Relaxed point defects in Zn2SnSiN4 (Pmn21)

Each is one defect in a periodic cell, named by the atoms that it adds and removes. Nearby atoms may have rearranged, and its site needn't be the most stable one. Unless it was free, the lattice is the bulk crystal's, which may come from another functional.

Al in place of one Si atom (AlN80Si19Sn20Zn40, charge -1), relaxed in r2SCAN+rVV10:
160
Lattice="-12.668 0 0 -6.334 -5.6084 10.4902 -6.334 11.2167 5.2451" pbc="T T T"
N -9.5 -0.696 2.034
N -3.171 -0.695 2.034
N -14.417 1.8 1.994
N -10.918 1.799 1.993
N -8.079 1.81 2.004
N -4.588 1.81 2.004
Sn -12.667 0.869 2.601
Sn -6.333 0.861 2.599
Si -9.499 0.966 2.597
Si -3.167 0.967 2.597
Zn -14.275 3.733 2.604
Zn -11.06 3.73 2.604
Zn -7.931 3.734 2.603
Zn -4.739 3.733 2.603
N -15.846 0.969 4.335
N -9.486 0.967 4.334
N -15.848 6.603 4.339
N -9.492 6.603 4.338
N -14.088 -1.814 4.626
N -11.247 -1.814 4.626
N -7.752 -1.816 4.626
N -4.915 -1.816 4.626
N -14.183 3.744 4.593
N -11.152 3.742 4.593
N -7.744 3.797 4.629
N -4.923 3.797 4.629
N -12.671 6.395 4.646
N -17.581 9.41 4.631
N -14.095 9.428 4.627
N -11.242 9.428 4.627
N -7.755 9.41 4.63
N -12.667 0.686 4.664
N -6.333 0.686 4.662
N -6.337 6.297 4.668
Si -12.668 -0.974 5.221
Si -6.333 -0.978 5.222
Sn -15.837 -0.872 5.216
Sn -9.498 -0.873 5.217
Zn -14.257 1.877 5.216
Zn -11.073 1.875 5.216
Zn -7.91 1.88 5.213
Zn -4.756 1.88 5.212
Al -12.667 4.615 5.224
Si -6.334 4.63 5.224
Sn -15.836 4.74 5.217
Sn -9.499 4.74 5.217
Zn -17.429 7.483 5.218
Zn -14.241 7.491 5.212
Zn -11.101 7.491 5.211
Zn -7.914 7.483 5.22
Si -6.334 10.249 5.223
Si -12.668 10.252 5.222
Sn -15.838 10.365 5.216
Sn -9.498 10.365 5.216
N -12.669 -0.992 6.962
N -6.335 -0.996 6.962
N -6.333 4.613 6.966
N -19.004 10.232 6.963
N -12.669 10.228 6.963
N -12.666 4.589 7.072
N -14.412 -3.796 7.25
N -10.925 -3.797 7.249
N -17.255 1.805 7.247
N -8.078 1.804 7.248
N -8.082 -3.795 7.251
N -4.588 -3.796 7.25
N -15.839 -0.696 7.28
N -9.499 -0.696 7.281
N -14.417 1.801 7.255
N -10.916 1.801 7.256
N -15.849 4.922 7.289
N -9.486 4.922 7.289
N -17.262 7.422 7.253
N -14.418 7.419 7.256
N -10.92 7.418 7.255
N -8.077 7.422 7.254
Zn -17.411 -1.879 7.841
Zn -14.262 -1.873 7.84
Zn -11.077 -1.875 7.839
Zn -7.928 -1.877 7.843
Sn -12.666 0.865 7.837
Sn -6.332 0.857 7.838
Si -15.833 0.968 7.844
Si -9.5 0.967 7.845
Zn -17.407 3.728 7.839
Zn -7.927 3.728 7.838
Sn -19.003 6.465 7.84
Sn -12.669 6.451 7.844
Si -15.837 6.582 7.846
Si -9.501 6.582 7.846
Zn -17.412 9.343 7.835
Zn -14.262 9.334 7.836
Zn -11.078 9.332 7.835
Zn -7.929 9.344 7.836
Zn -14.264 3.731 7.854
Zn -11.07 3.731 7.856
N -15.836 -4.606 9.585
N -9.499 -4.607 9.585
N -15.834 0.992 9.583
N -9.498 0.991 9.584
N -15.839 6.602 9.591
N -9.499 6.602 9.591
N -12.668 -4.907 9.905
N -6.334 -4.915 9.898
N -17.581 -1.807 9.872
N -14.088 -1.808 9.87
N -11.246 -1.808 9.87
N -7.753 -1.807 9.872
N -19.001 0.691 9.9
N -12.666 0.692 9.904
N -20.421 3.796 9.874
N -17.581 3.798 9.874
N -14.096 3.794 9.9
N -11.238 3.795 9.901
N -19.004 6.295 9.906
N -12.67 6.301 9.926
Zn -17.432 -3.729 10.46
Zn -14.242 -3.727 10.463
Zn -11.093 -3.727 10.463
Zn -7.904 -3.729 10.461
Si -19.001 -0.969 10.475
Si -12.667 -0.97 10.467
Sn -15.833 -0.858 10.462
Sn -9.501 -0.858 10.462
Zn -20.575 1.874 10.465
Zn -17.426 1.875 10.463
Zn -14.241 1.873 10.469
Zn -11.091 1.874 10.468
Si -19.001 4.633 10.469
Si -12.667 4.635 10.477
Sn -15.837 4.75 10.467
Sn -9.496 4.75 10.467
Zn -20.574 7.484 10.461
Zn -17.434 7.483 10.461
Zn -14.24 7.481 10.46
Zn -11.1 7.481 10.46
N -19.001 -0.99 12.211
N -12.668 -0.994 12.207
N -19.002 4.615 12.21
N -12.668 4.616 12.22
N -15.824 -0.682 12.515
N -9.513 -0.683 12.516
N -20.756 1.812 12.483
N -17.247 1.813 12.482
N -14.405 1.812 12.499
N -10.929 1.812 12.498
N -22.166 4.923 12.532
N -15.838 4.923 12.532
Sn -19.001 0.87 13.102
Sn -12.667 0.857 13.093
Si -22.172 0.977 13.09
Si -15.832 0.977 13.09
Zn -20.597 3.725 13.086
Zn -17.408 3.724 13.087
Zn -14.263 3.732 13.086
Zn -11.073 3.731 13.087
Sn -19.003 6.469 13.086
Sn -12.669 6.47 13.08
Si -22.168 6.585 13.091
Si -15.836 6.585 13.091
